Relaxed structures from a DFT study of C at the coincidence interface of Ru(0001) with Ti(0001)

They can include metastable forms and reference structures, such as a clean host or a free molecule. Learned potentials proposed many of the starting structures, and made any amorphous part.

A periodic cell (CRu96Ti52), relaxed in r2SCAN with the first 29 atoms held:
149
Lattice="10.8168 0 0 -5.4084 9.3676 0 -5.4084 3.1225 21.8611" pbc="T T T"
Ti -4.581 6.018 18.827
Ti 5.49 3.174 18.908
Ti -2.504 3.744 18.884
Ti 0.239 4.628 18.886
Ti 3.228 5.356 18.884
Ti -1.746 6.794 18.908
Ti 1.175 7.486 18.897
Ti -6.671 8.085 18.908
Ti -3.651 8.953 18.884
Ti -0.779 9.666 18.897
Ti -8.731 10.269 18.897
Ti -5.787 10.888 18.886
Ti -2.787 11.906 18.886
Ru 3.575 4.398 21.034
Ru -4.574 4.484 21.018
Ru -1.848 4.523 21.034
Ru -5.912 6.779 21.018
Ru -3.257 6.791 21.018
Ru -0.455 6.775 21.002
Ru 2.245 6.794 21.012
Ru -4.653 9.132 21.034
Ru -1.913 9.085 21.012
Ru 0.827 9.14 21.046
Ru -7.3 9.213 21.002
Ru -0.58 11.433 21.002
Ru -8.667 11.541 21.012
Ru 0.93 4.431 21.095
Ru -3.303 11.407 21.095
Ru -5.962 11.584 21.095
Ru -0.516 2.11 1.319
Ru 2.191 2.112 1.319
Ru 4.914 2.115 1.337
Ru 7.622 2.121 1.344
Ru 3.556 4.436 1.307
Ru -1.858 4.475 1.308
Ru 0.836 4.456 1.32
Ru 6.264 4.453 1.304
Ru -3.227 6.813 1.307
Ru -0.527 6.813 1.34
Ru 2.187 6.772 1.346
Ru 4.885 6.782 1.307
Ru -4.595 9.136 1.31
Ru 3.532 9.119 1.34
Ru -1.887 9.153 1.347
Ru 0.836 9.138 1.363
Ru 0.844 1.329 3.433
Ru 3.544 1.337 3.438
Ru 6.259 1.337 3.45
Ru 8.968 1.328 3.438
Ru -0.506 3.67 3.433
Ru 2.196 3.669 3.43
Ru 4.906 3.675 3.422
Ru 7.616 3.678 3.428
Ru -1.865 6.013 3.425
Ru 0.839 6.007 3.434
Ru 3.551 6.002 3.427
Ru 6.255 6.014 3.429
Ru 2.199 8.348 3.449
Ru -3.224 8.361 3.43
Ru 4.902 8.353 3.427
Ru -0.518 8.356 3.451
Ru -0.499 2.109 5.59
Ru 2.206 2.107 5.588
Ru 4.9 2.098 5.58
Ru 7.61 2.102 5.584
Ru -1.844 4.443 5.576
Ru 0.856 4.449 5.587
Ru 3.55 4.448 5.565
Ru 6.259 4.445 5.558
Ru -3.189 6.793 5.562
Ru -0.49 6.789 5.586
Ru 2.209 6.797 5.586
Ru 4.912 6.805 5.559
Ru -4.55 9.139 5.586
Ru -1.849 9.132 5.594
Ru 0.849 9.135 5.583
Ru 3.558 9.145 5.588
Ru -1.861 1.339 7.713
Ru 0.862 1.324 7.697
Ru 3.56 1.301 7.715
Ru 6.244 1.326 7.701
Ru -3.21 3.662 7.671
Ru -0.488 3.673 7.703
Ru 2.219 3.676 7.695
Ru 4.893 3.659 7.659
Ru -4.538 6.016 7.651
Ru -1.824 5.987 7.671
Ru 0.885 6.001 7.696
Ru 3.595 6.022 7.65
Ru -3.181 8.331 7.688
Ru -0.492 8.338 7.714
Ru -5.901 8.374 7.683
Ru 2.225 8.377 7.701
Ru 6.194 4.469 9.749
Ru 2.195 2.131 9.848
Ru -1.863 4.372 9.845
Ru 3.547 4.516 9.824
Ru -3.136 6.683 9.802
Ru 2.344 6.828 9.829
Ru 5.019 6.859 9.799
Ru -4.483 9.145 9.847
Ru -0.457 2.107 9.851
Ru 4.856 2.118 9.87
Ru 7.547 2.127 9.858
Ru 0.884 4.389 9.876
Ru -0.456 6.723 9.886
Ru -1.85 9.056 9.913
Ru 0.844 9.146 9.882
Ru 3.607 9.2 9.891
C 0.977 7.515 11.133
Ti -2.078 2.137 11.986
Ti 3.749 3.582 12.006
Ti -4.072 4.311 12.003
Ti -1.339 5.223 12.012
Ti 1.508 5.676 11.995
Ti 4.368 6.409 12.003
Ti -3.5 7.39 12.006
Ti 2.45 8.674 12.048
Ti -5.548 9.355 12.006
Ti -2.581 10.252 11.977
Ti 0.42 10.825 12.021
Ti 0.701 2.912 12.068
Ti -0.684 8.117 12.141
Ti 2.416 2.486 14.326
Ti 5.347 3.185 14.288
Ti -2.519 3.824 14.299
Ti 0.305 4.599 14.339
Ti 3.215 5.317 14.303
Ti -4.643 6.043 14.262
Ti -1.793 6.732 14.325
Ti -6.69 8.175 14.299
Ti -3.766 8.966 14.304
Ti -0.922 9.729 14.337
Ti 2.018 10.365 14.302
Ti -5.887 11.035 14.332
Ti 1.165 7.465 14.355
Ti 0.792 2.906 16.637
Ti 3.754 3.634 16.585
Ti -4.163 4.347 16.561
Ti -1.327 5.098 16.593
Ti 1.617 5.776 16.6
Ti -6.295 6.476 16.568
Ti -3.389 7.266 16.577
Ti -0.464 7.954 16.606
Ti 2.462 8.655 16.6
Ti -5.45 9.341 16.59
Ti -2.554 10.141 16.614
Ti 0.399 10.854 16.619
Ti -7.504 11.55 16.61

A periodic cell (CRu95Ti52), relaxed in r2SCAN with the first 29 atoms held:
148
Lattice="10.8168 0 0 -5.4084 9.3676 0 -5.4084 3.1225 21.8611" pbc="T T T"
Ti -4.581 6.018 18.827
Ti 5.49 3.174 18.908
Ti -2.504 3.744 18.884
Ti 0.239 4.628 18.886
Ti 3.228 5.356 18.884
Ti -1.746 6.794 18.908
Ti 1.175 7.486 18.897
Ti -6.671 8.085 18.908
Ti -3.651 8.953 18.884
Ti -0.779 9.666 18.897
Ti -8.731 10.269 18.897
Ti -5.787 10.888 18.886
Ti -2.787 11.906 18.886
Ru 3.575 4.398 21.034
Ru -4.574 4.484 21.018
Ru -1.848 4.523 21.034
Ru -5.912 6.779 21.018
Ru -3.257 6.791 21.018
Ru -0.455 6.775 21.002
Ru 2.245 6.794 21.012
Ru -4.653 9.132 21.034
Ru -1.913 9.085 21.012
Ru 0.827 9.14 21.046
Ru -7.3 9.213 21.002
Ru -0.58 11.433 21.002
Ru -8.667 11.541 21.012
Ru 0.93 4.431 21.095
Ru -3.303 11.407 21.095
Ru -5.962 11.584 21.095
Ru -0.515 2.11 1.32
Ru 2.193 2.114 1.322
Ru 4.917 2.118 1.339
Ru 7.622 2.12 1.349
Ru 3.56 4.439 1.32
Ru -1.857 4.475 1.313
Ru 0.837 4.457 1.323
Ru 6.263 4.455 1.317
Ru -3.228 6.812 1.308
Ru -0.525 6.814 1.341
Ru 2.193 6.77 1.35
Ru 4.885 6.78 1.317
Ru -4.592 9.136 1.313
Ru 3.534 9.118 1.344
Ru -1.885 9.155 1.349
Ru 0.839 9.138 1.363
Ru 0.848 1.329 3.431
Ru 3.548 1.339 3.44
Ru 8.967 1.326 3.436
Ru -0.502 3.672 3.43
Ru 2.201 3.672 3.432
Ru 4.909 3.674 3.441
Ru 7.616 3.677 3.433
Ru -1.859 6.016 3.429
Ru 0.841 6.009 3.44
Ru 6.259 6.015 3.444
Ru 4.905 8.35 3.427
Ru -3.219 8.363 3.435
Ru 6.26 1.335 3.456
Ru 3.556 6.003 3.451
Ru 2.201 8.347 3.458
Ru -0.516 8.359 3.463
Ru -0.496 2.105 5.58
Ru 2.207 2.112 5.586
Ru 4.903 2.105 5.574
Ru 7.61 2.101 5.589
Ru -1.842 4.444 5.572
Ru 3.556 4.45 5.6
Ru 6.27 4.444 5.579
Ru 0.863 4.454 5.583
Ru -3.187 6.795 5.551
Ru -0.483 6.784 5.601
Ru 2.207 6.798 5.579
Ru 4.914 6.803 5.581
Ru -4.551 9.141 5.584
Ru -1.85 9.143 5.605
Ru 0.86 9.136 5.598
Ru 3.56 9.137 5.588
Ru -1.85 1.335 7.688
Ru 0.865 1.329 7.708
Ru 3.559 1.334 7.714
Ru 6.231 1.335 7.712
Ru 4.93 3.636 7.745
Ru -3.199 3.666 7.677
Ru -0.481 3.66 7.668
Ru 2.206 3.666 7.7
Ru -4.494 6.014 7.707
Ru -1.839 5.991 7.673
Ru 0.904 6.015 7.715
Ru 3.568 6.05 7.731
Ru -3.197 8.324 7.677
Ru -0.489 8.344 7.708
Ru 2.226 8.349 7.731
Ru -5.896 8.383 7.691
C 4.995 5.208 9.028
Ru 7.546 2.106 9.823
Ru -1.838 4.367 9.794
Ru 0.825 4.427 9.845
Ru -3.087 6.748 9.829
Ru -0.455 6.73 9.844
Ru -4.477 9.146 9.84
Ru 0.839 9.145 9.838
Ru -0.489 2.111 9.867
Ru 2.19 2.14 9.87
Ru 4.835 2.083 9.933
Ru 2.223 6.871 9.941
Ru -1.845 9.074 9.881
Ru 3.583 9.195 9.859
Ru 3.438 4.475 10.05
Ru 5.009 6.943 10.017
Ti 6.376 4.366 10.482
Ti -1.458 5.247 11.943
Ti -2.14 2.205 11.955
Ti 0.731 2.911 12.029
Ti 1.43 5.755 11.987
Ti -3.55 7.351 12.002
Ti -0.526 8.024 11.979
Ti 2.37 8.651 12.006
Ti -5.603 9.341 12.005
Ti -2.575 10.17 11.994
Ti 0.451 10.809 11.994
Ti 3.712 3.513 12.126
Ti 4.228 6.404 12.126
Ti 5.379 3.166 14.291
Ti -2.596 3.875 14.267
Ti 0.255 4.58 14.293
Ti -4.651 5.985 14.267
Ti -1.747 6.783 14.288
Ti 1.175 7.468 14.266
Ti -6.717 8.186 14.315
Ti -3.824 8.946 14.309
Ti -0.903 9.679 14.28
Ti 2.029 10.34 14.308
Ti -5.91 11.064 14.314
Ti 2.379 2.417 14.356
Ti 3.159 5.276 14.374
Ti -4.182 4.336 16.505
Ti 0.786 2.914 16.63
Ti 3.766 3.612 16.585
Ti -1.347 5.084 16.564
Ti 1.574 5.775 16.605
Ti -6.283 6.481 16.566
Ti -3.402 7.247 16.552
Ti -0.462 7.961 16.603
Ti 2.457 8.641 16.613
Ti -5.466 9.362 16.587
Ti -2.545 10.107 16.608
Ti 0.377 10.845 16.607
Ti -7.515 11.571 16.59

A periodic cell (CRu96Ti52), relaxed in r2SCAN with the first 29 atoms held:
149
Lattice="10.8168 0 0 -5.4084 9.3676 0 -5.4084 3.1225 21.8611" pbc="T T T"
Ti -4.581 6.018 18.827
Ti 5.49 3.174 18.908
Ti -2.504 3.744 18.884
Ti 0.239 4.628 18.886
Ti 3.228 5.356 18.884
Ti -1.746 6.794 18.908
Ti 1.175 7.486 18.897
Ti -6.671 8.085 18.908
Ti -3.651 8.953 18.884
Ti -0.779 9.666 18.897
Ti -8.731 10.269 18.897
Ti -5.787 10.888 18.886
Ti -2.787 11.906 18.886
Ru 3.575 4.398 21.034
Ru -4.574 4.484 21.018
Ru -1.848 4.523 21.034
Ru -5.912 6.779 21.018
Ru -3.257 6.791 21.018
Ru -0.455 6.775 21.002
Ru 2.245 6.794 21.012
Ru -4.653 9.132 21.034
Ru -1.913 9.085 21.012
Ru 0.827 9.14 21.046
Ru -7.3 9.213 21.002
Ru -0.58 11.433 21.002
Ru -8.667 11.541 21.012
Ru 0.93 4.431 21.095
Ru -3.303 11.407 21.095
Ru -5.962 11.584 21.095
Ru -0.518 2.113 1.322
Ru 2.19 2.115 1.319
Ru 4.914 2.118 1.345
Ru 7.62 2.124 1.347
Ru 3.554 4.44 1.314
Ru -1.86 4.478 1.315
Ru 0.834 4.459 1.326
Ru 6.264 4.456 1.31
Ru -3.228 6.815 1.31
Ru -0.529 6.815 1.344
Ru 2.184 6.774 1.35
Ru 4.882 6.783 1.309
Ru -4.596 9.139 1.314
Ru 3.531 9.121 1.344
Ru -1.888 9.155 1.348
Ru 0.834 9.141 1.366
Ru 0.841 1.335 3.435
Ru 3.543 1.341 3.436
Ru 8.963 1.333 3.441
Ru -0.509 3.677 3.436
Ru 2.195 3.676 3.433
Ru 4.904 3.683 3.425
Ru 7.614 3.686 3.438
Ru -1.868 6.019 3.435
Ru 0.836 6.011 3.445
Ru 3.548 6.007 3.436
Ru 6.253 6.02 3.438
Ru -3.225 8.362 3.436
Ru 4.899 8.354 3.429
Ru 6.257 1.34 3.457
Ru 2.195 8.349 3.457
Ru -0.521 8.36 3.459
Ru -0.504 2.117 5.589
Ru 2.201 2.118 5.584
Ru 4.892 2.107 5.582
Ru 7.607 2.114 5.586
Ru -1.847 4.45 5.598
Ru 0.856 4.454 5.599
Ru 3.546 4.461 5.587
Ru 6.259 4.459 5.567
Ru -3.199 6.794 5.581
Ru -0.493 6.794 5.6
Ru 2.199 6.799 5.594
Ru 4.902 6.807 5.574
Ru -4.554 9.143 5.587
Ru -1.852 9.139 5.595
Ru 0.846 9.141 5.592
Ru 3.552 9.148 5.592
Ru 4.902 3.667 7.644
Ru -1.867 1.348 7.697
Ru 0.854 1.327 7.688
Ru 3.554 1.31 7.715
Ru 6.234 1.338 7.714
Ru -3.213 3.683 7.695
Ru -0.484 3.676 7.716
Ru 2.215 3.684 7.721
Ru -4.558 6.03 7.702
Ru -1.828 5.998 7.701
Ru 0.878 6.008 7.729
Ru 3.565 6.04 7.695
Ru -3.193 8.338 7.69
Ru -0.497 8.349 7.725
Ru -5.905 8.378 7.678
Ru 2.209 8.369 7.714
Ru -0.474 2.079 9.833
Ru 2.169 2.111 9.827
Ru 7.571 2.132 9.846
Ru 3.601 4.492 9.827
Ru 6.199 4.471 9.798
Ru -3.157 6.689 9.819
Ru 4.958 6.885 9.841
Ru 4.836 2.167 9.866
Ru -1.828 4.359 9.902
Ru 0.893 4.419 9.937
Ru -0.45 6.753 9.874
Ru 2.256 6.842 9.857
Ru -4.477 9.139 9.86
Ru -1.838 9.078 9.898
Ru 0.853 9.142 9.855
Ru 3.574 9.19 9.856
C 5.144 3.689 11.589
Ti 0.368 10.862 11.941
Ti -2.106 1.998 11.989
Ti 3.109 3.479 12.006
Ti -3.705 4.343 12.024
Ti -1.186 5.346 12.004
Ti 1.559 5.842 12.001
Ti 4.618 5.89 12.024
Ti -3.439 7.392 12.02
Ti -0.497 8.111 12.022
Ti 2.396 8.585 11.986
Ti -5.571 9.223 11.963
Ti -2.653 10.143 12.009
Ti 0.459 2.91 12.066
Ti 5.265 3.375 13.916
Ti -2.393 3.795 14.346
Ti 0.4 4.612 14.339
Ti 3.19 5.333 14.336
Ti -4.533 6.064 14.296
Ti -1.736 6.791 14.295
Ti 1.129 7.483 14.299
Ti -6.696 8.101 14.266
Ti -3.793 8.923 14.332
Ti -0.93 9.747 14.287
Ti 1.952 10.414 14.268
Ti -5.942 10.933 14.346
Ti 2.346 2.397 14.388
Ti 3.791 3.628 16.536
Ti -4.182 4.286 16.515
Ti 0.756 2.903 16.624
Ti -1.317 5.122 16.579
Ti 1.617 5.772 16.619
Ti -6.289 6.482 16.565
Ti -3.351 7.249 16.595
Ti -0.461 7.977 16.611
Ti 2.481 8.653 16.574
Ti -5.451 9.302 16.583
Ti -2.552 10.107 16.632
Ti 0.362 10.896 16.571
Ti -7.501 11.52 16.627

A periodic cell (Ru96Ti52), relaxed in r2SCAN with the first 29 atoms held:
148
Lattice="10.8168 0 0 -5.4084 9.3676 0 -5.4084 3.1225 21.8611" pbc="T T T"
Ti -4.581 6.018 18.827
Ti 5.49 3.174 18.908
Ti -2.504 3.744 18.884
Ti 0.239 4.628 18.886
Ti 3.228 5.356 18.884
Ti -1.746 6.794 18.908
Ti 1.175 7.486 18.897
Ti -6.671 8.085 18.908
Ti -3.651 8.953 18.884
Ti -0.779 9.666 18.897
Ti -8.731 10.269 18.897
Ti -5.787 10.888 18.886
Ti -2.787 11.906 18.886
Ru 3.575 4.398 21.034
Ru -4.574 4.484 21.018
Ru -1.848 4.523 21.034
Ru -5.912 6.779 21.018
Ru -3.257 6.791 21.018
Ru -0.455 6.775 21.002
Ru 2.245 6.794 21.012
Ru -4.653 9.132 21.034
Ru -1.913 9.085 21.012
Ru 0.827 9.14 21.046
Ru -7.3 9.213 21.002
Ru -0.58 11.433 21.002
Ru -8.667 11.541 21.012
Ru 0.93 4.431 21.095
Ru -3.303 11.407 21.095
Ru -5.962 11.584 21.095
Ru -0.525 2.112 1.321
Ru 2.183 2.115 1.321
Ru 4.906 2.117 1.341
Ru 7.612 2.124 1.349
Ru 3.546 4.439 1.311
Ru -1.868 4.478 1.311
Ru 0.826 4.459 1.321
Ru 6.255 4.455 1.309
Ru -3.236 6.815 1.309
Ru -0.536 6.816 1.341
Ru 2.178 6.774 1.349
Ru 4.875 6.784 1.309
Ru -4.603 9.138 1.312
Ru 3.524 9.121 1.342
Ru -1.895 9.156 1.349
Ru 0.828 9.141 1.363
Ru 0.828 1.335 3.434
Ru 3.529 1.342 3.438
Ru 8.951 1.334 3.439
Ru -0.523 3.676 3.434
Ru 2.181 3.675 3.434
Ru 4.889 3.681 3.429
Ru 7.599 3.684 3.434
Ru -1.88 6.019 3.429
Ru 0.823 6.011 3.439
Ru 3.535 6.006 3.434
Ru 6.237 6.018 3.437
Ru -3.239 8.364 3.434
Ru 4.886 8.355 3.429
Ru 6.244 1.342 3.456
Ru -0.533 8.362 3.455
Ru 2.184 8.351 3.455
Ru -0.521 2.116 5.592
Ru 2.182 2.115 5.591
Ru 4.877 2.107 5.591
Ru 7.588 2.111 5.596
Ru -1.87 4.449 5.587
Ru 6.233 4.45 5.569
Ru 0.831 4.457 5.591
Ru 3.526 4.457 5.586
Ru -3.215 6.798 5.57
Ru -0.51 6.795 5.591
Ru 2.182 6.804 5.596
Ru 4.884 6.808 5.57
Ru -4.572 9.148 5.587
Ru -1.869 9.14 5.596
Ru 0.831 9.141 5.588
Ru 3.533 9.153 5.591
Ru 0.833 1.333 7.705
Ru 3.527 1.313 7.714
Ru 6.221 1.336 7.716
Ru -1.887 1.352 7.715
Ru -3.247 3.674 7.684
Ru -0.524 3.676 7.704
Ru 2.184 3.68 7.704
Ru 4.864 3.667 7.676
Ru -4.576 6.018 7.662
Ru -1.853 6.003 7.676
Ru 0.855 6.021 7.713
Ru 3.544 6.038 7.683
Ru -3.213 8.343 7.685
Ru -0.513 8.344 7.716
Ru -5.926 8.385 7.677
Ru 2.193 8.375 7.716
Ru 6.138 4.484 9.79
Ru -3.194 6.697 9.793
Ru 4.964 6.875 9.792
Ru 0.832 9.141 9.839
Ru -0.492 2.124 9.868
Ru 2.163 2.137 9.867
Ru 4.822 2.121 9.874
Ru 7.521 2.139 9.885
Ru -1.901 4.391 9.852
Ru 0.824 4.428 9.869
Ru 3.493 4.515 9.852
Ru -0.489 6.74 9.873
Ru 2.241 6.849 9.886
Ru -4.505 9.149 9.854
Ru -1.857 9.069 9.886
Ru 3.573 9.196 9.875
Ti -2.008 2.123 11.978
Ti 3.834 3.561 12.005
Ti -3.994 4.288 12.001
Ti -1.25 5.171 12.001
Ti 1.573 5.744 11.976
Ti 4.438 6.382 11.997
Ti -3.378 7.396 12
Ti -0.433 8.014 11.988
Ti 2.432 8.621 11.988
Ti -5.51 9.334 12.003
Ti -2.492 10.197 11.98
Ti 0.478 10.797 11.99
Ti 0.829 2.9 12.06
Ti 2.51 2.439 14.327
Ti 5.414 3.147 14.285
Ti -2.464 3.824 14.305
Ti 0.383 4.588 14.326
Ti 3.274 5.285 14.303
Ti -4.583 6.02 14.258
Ti -1.686 6.746 14.282
Ti 1.235 7.455 14.28
Ti -6.66 8.165 14.282
Ti -3.739 8.953 14.305
Ti -0.841 9.633 14.281
Ti 2.086 10.342 14.28
Ti -5.822 11.038 14.327
Ti 0.827 2.898 16.627
Ti 3.788 3.633 16.584
Ti -4.138 4.331 16.56
Ti -1.29 5.094 16.582
Ti 1.649 5.769 16.602
Ti -6.264 6.479 16.56
Ti -3.34 7.247 16.56
Ti -0.433 7.943 16.607
Ti 2.494 8.65 16.606
Ti -5.425 9.332 16.583
Ti -2.504 10.121 16.604
Ti 0.419 10.831 16.606
Ti -7.478 11.538 16.603

A slab (CRu96Ti52, net moment 12.9 μB), relaxed in r2SCAN with the first 29 atoms held:
149
Lattice="10.8168 0 0 -5.4084 9.3676 0 0 0 32.56" pbc="T T F"
Ti 4.628 0.299 13.322
Ti 7.493 0.902 13.322
Ti -0.381 1.521 13.312
Ti 2.62 2.539 13.312
Ti 5.489 3.175 13.334
Ti 8.312 3.745 13.309
Ti 0.238 4.629 13.312
Ti 3.227 5.357 13.309
Ti 6.235 6.019 13.253
Ti -1.747 6.795 13.334
Ti 1.174 7.487 13.322
Ti 4.145 8.086 13.334
Ti -3.652 8.955 13.309
Ru 4.827 2.066 15.428
Ru 7.557 2.175 15.438
Ru 6.242 4.485 15.444
Ru -3.258 6.792 15.444
Ru -0.456 6.776 15.428
Ru 2.244 6.795 15.438
Ru 4.903 6.78 15.444
Ru -1.915 9.086 15.438
Ru 3.516 9.214 15.428
Ru 2.104 2.04 15.521
Ru -0.555 2.217 15.521
Ru 0.929 4.432 15.521
Ru 3.573 4.399 15.46
Ru -1.849 4.524 15.46
Ru -4.655 9.133 15.46
Ru 0.826 9.141 15.472
C 6.873 5.877 6.256
Ti 4.893 6.507 6.292
Ti -0.028 0.088 6.507
Ti 5.754 1.233 6.501
Ti 8.79 2.149 6.499
Ti 0.71 2.975 6.503
Ti 3.688 3.605 6.498
Ti 6.489 3.908 6.511
Ti -3.104 7.698 6.492
Ti 2.573 8.555 6.512
Ti -1.892 5.211 6.556
Ti -0.278 7.757 6.552
Ti 2.807 1.008 6.712
Ti 1.737 5.796 6.694
Ti 6.481 5.97 8.468
Ti 7.516 0.965 8.623
Ti 0.245 4.603 8.644
Ti 3.582 5.323 8.629
Ti 4.231 8.114 8.629
Ti 4.534 0.136 8.684
Ti -0.411 1.679 8.713
Ti 5.249 2.944 8.723
Ti 8.302 3.723 8.737
Ti 2.37 2.692 8.759
Ti -1.597 6.79 8.759
Ti 1.304 7.548 8.776
Ti -3.838 8.978 8.774
Ti 2.924 0.8 11.015
Ti 6.644 4.333 10.968
Ti -1.311 5.094 11.021
Ti 1.668 5.717 10.977
Ti 4.604 6.491 10.98
Ti -3.344 7.248 10.997
Ti 5.851 1.416 11.05
Ti 8.727 2.154 11.065
Ti 0.764 2.919 11.075
Ti 3.794 3.65 11.057
Ti -0.437 7.949 11.083
Ti 2.535 8.659 11.066
Ti 5.365 9.344 11.055
Ru 2.172 0.527 17.63
Ru 4.87 0.539 17.596
Ru 7.576 0.572 17.596
Ru 10.275 0.572 17.626
Ru 0.824 2.897 17.648
Ru 3.521 2.877 17.625
Ru 6.209 2.894 17.598
Ru 8.915 2.915 17.63
Ru -0.505 5.243 17.624
Ru 2.203 5.249 17.63
Ru 4.881 5.237 17.608
Ru 7.587 5.241 17.608
Ru -1.865 7.561 17.599
Ru 0.843 7.58 17.596
Ru 3.539 7.604 17.598
Ru 6.231 7.582 17.608
Ru -0.54 2.12 19.728
Ru 2.179 2.104 19.727
Ru 4.882 2.107 19.709
Ru 7.574 2.121 19.714
Ru -1.88 4.468 19.72
Ru 0.834 4.466 19.728
Ru 3.538 4.453 19.72
Ru 6.233 4.457 19.715
Ru -3.231 6.8 19.716
Ru -0.52 6.805 19.71
Ru 2.186 6.807 19.714
Ru 4.88 6.8 19.716
Ru -4.593 9.136 19.72
Ru -1.878 9.129 19.715
Ru 0.824 9.141 19.712
Ru 3.52 9.145 19.71
Ru 2.174 0.553 21.87
Ru 4.878 0.553 21.863
Ru 7.581 0.558 21.863
Ru 10.287 0.556 21.87
Ru 0.823 2.897 21.864
Ru 3.527 2.897 21.87
Ru 6.228 2.899 21.87
Ru 8.933 2.9 21.87
Ru -0.528 5.239 21.87
Ru 2.178 5.24 21.87
Ru 4.879 5.241 21.87
Ru 7.582 5.239 21.87
Ru -1.881 7.578 21.871
Ru 0.826 7.582 21.863
Ru 3.53 7.583 21.87
Ru 6.232 7.581 21.871
Ru -0.53 2.116 24.012
Ru 2.175 2.115 24.012
Ru 4.88 2.115 24.008
Ru 7.582 2.116 24.01
Ru -1.881 4.46 24.013
Ru 0.823 4.459 24.012
Ru 3.528 4.457 24.013
Ru 6.231 4.458 24.013
Ru -3.234 6.8 24.014
Ru -0.529 6.801 24.008
Ru 2.175 6.801 24.009
Ru 4.879 6.8 24.014
Ru -4.587 9.142 24.013
Ru -1.881 9.141 24.01
Ru 0.823 9.142 24.009
Ru 3.525 9.142 24.008
Ru 2.174 0.555 26.055
Ru 4.882 0.555 26.055
Ru 7.583 0.554 26.055
Ru 10.287 0.556 26.056
Ru 0.823 2.897 26.054
Ru 3.528 2.896 26.056
Ru 6.234 2.896 26.056
Ru 8.936 2.898 26.056
Ru -0.527 5.24 26.056
Ru 2.176 5.238 26.056
Ru 4.881 5.238 26.056
Ru 7.585 5.24 26.056
Ru -1.88 7.584 26.056
Ru 0.822 7.583 26.055
Ru 3.525 7.58 26.056
Ru 6.23 7.582 26.056

A slab (Ru96Ti52, net moment 14.4 μB), relaxed in r2SCAN with the first 29 atoms held:
148
Lattice="10.8168 0 0 -5.4084 9.3676 0 0 0 32.56" pbc="T T F"
Ti 4.628 0.299 13.322
Ti 7.493 0.902 13.322
Ti -0.381 1.521 13.312
Ti 2.62 2.539 13.312
Ti 5.489 3.175 13.334
Ti 8.312 3.745 13.309
Ti 0.238 4.629 13.312
Ti 3.227 5.357 13.309
Ti 6.235 6.019 13.253
Ti -1.747 6.795 13.334
Ti 1.174 7.487 13.322
Ti 4.145 8.086 13.334
Ti -3.652 8.955 13.309
Ru 4.827 2.066 15.428
Ru 7.557 2.175 15.438
Ru 6.242 4.485 15.444
Ru -3.258 6.792 15.444
Ru -0.456 6.776 15.428
Ru 2.244 6.795 15.438
Ru 4.903 6.78 15.444
Ru -1.915 9.086 15.438
Ru 3.516 9.214 15.428
Ru 2.104 2.04 15.521
Ru -0.555 2.217 15.521
Ru 0.929 4.432 15.521
Ru 3.573 4.399 15.46
Ru -1.849 4.524 15.46
Ru -4.655 9.133 15.46
Ru 0.826 9.141 15.472
Ti -0.003 0.019 6.499
Ti 2.912 0.749 6.517
Ti 5.827 1.452 6.516
Ti 8.741 2.165 6.516
Ti 0.828 2.897 6.512
Ti 3.736 3.616 6.5
Ti 6.656 4.337 6.499
Ti -1.249 5.055 6.5
Ti 1.646 5.777 6.517
Ti 4.571 6.497 6.499
Ti -3.333 7.224 6.5
Ti -0.422 7.948 6.517
Ti 2.487 8.656 6.516
Ti 4.568 0.256 8.683
Ti 7.488 0.976 8.682
Ti -0.405 1.692 8.683
Ti 2.487 2.432 8.684
Ti 5.398 3.141 8.662
Ti 8.315 3.854 8.664
Ti 0.401 4.566 8.683
Ti 3.323 5.302 8.663
Ti 6.236 6.018 8.66
Ti -1.669 6.731 8.662
Ti 1.244 7.458 8.683
Ti 4.165 8.184 8.662
Ti -3.745 8.903 8.663
Ti 2.898 0.755 11.046
Ti 8.754 2.173 11.046
Ti 3.791 3.634 11.024
Ti 6.679 4.322 11.014
Ti -1.295 5.095 11.024
Ti 1.645 5.76 11.046
Ti 4.543 6.482 11.013
Ti -3.335 7.252 11.013
Ti 5.392 9.328 11.025
Ti 5.829 1.467 11.055
Ti 0.827 2.896 11.071
Ti -0.438 7.942 11.055
Ti 2.497 8.646 11.056
Ru 2.172 0.527 17.63
Ru 4.87 0.539 17.596
Ru 7.577 0.572 17.596
Ru 10.275 0.572 17.625
Ru 0.825 2.896 17.649
Ru 3.521 2.876 17.625
Ru 6.209 2.894 17.598
Ru 8.915 2.914 17.63
Ru -0.505 5.242 17.624
Ru 2.203 5.249 17.63
Ru 4.882 5.237 17.608
Ru 7.587 5.24 17.608
Ru -1.865 7.561 17.598
Ru 0.843 7.58 17.596
Ru 3.538 7.603 17.598
Ru 6.231 7.582 17.608
Ru -0.539 2.12 19.728
Ru 2.179 2.103 19.728
Ru 4.882 2.107 19.71
Ru 7.574 2.121 19.714
Ru -1.88 4.468 19.72
Ru 0.834 4.465 19.727
Ru 3.538 4.452 19.719
Ru 6.234 4.457 19.715
Ru -3.231 6.8 19.716
Ru -0.52 6.804 19.71
Ru 2.187 6.807 19.714
Ru 4.88 6.8 19.715
Ru -4.593 9.136 19.72
Ru -1.878 9.129 19.714
Ru 0.825 9.141 19.712
Ru 3.521 9.145 19.71
Ru 2.174 0.552 21.87
Ru 4.878 0.553 21.863
Ru 7.582 0.558 21.863
Ru 10.287 0.556 21.87
Ru 0.823 2.897 21.864
Ru 3.527 2.896 21.87
Ru 6.228 2.899 21.87
Ru 8.934 2.899 21.87
Ru -0.527 5.239 21.87
Ru 2.178 5.24 21.87
Ru 4.88 5.24 21.87
Ru 7.582 5.239 21.87
Ru -1.881 7.578 21.87
Ru 0.826 7.582 21.863
Ru 3.53 7.583 21.87
Ru 6.233 7.58 21.871
Ru -0.53 2.116 24.012
Ru 2.175 2.115 24.012
Ru 4.88 2.114 24.008
Ru 7.582 2.116 24.009
Ru -1.88 4.459 24.013
Ru 0.824 4.458 24.012
Ru 3.528 4.456 24.013
Ru 6.232 4.458 24.013
Ru -3.233 6.8 24.014
Ru -0.528 6.801 24.008
Ru 2.176 6.8 24.01
Ru 4.879 6.799 24.013
Ru -4.587 9.142 24.013
Ru -1.881 9.141 24.01
Ru 0.823 9.142 24.009
Ru 3.525 9.142 24.008
Ru 2.175 0.555 26.055
Ru 4.882 0.555 26.055
Ru 7.583 0.554 26.055
Ru 10.287 0.555 26.056
Ru 0.824 2.897 26.054
Ru 3.528 2.896 26.056
Ru 6.234 2.896 26.056
Ru 8.937 2.898 26.056
Ru -0.527 5.24 26.056
Ru 2.176 5.238 26.055
Ru 4.881 5.238 26.056
Ru 7.585 5.24 26.056
Ru -1.88 7.583 26.056
Ru 0.823 7.583 26.055
Ru 3.526 7.58 26.056
Ru 6.23 7.581 26.056
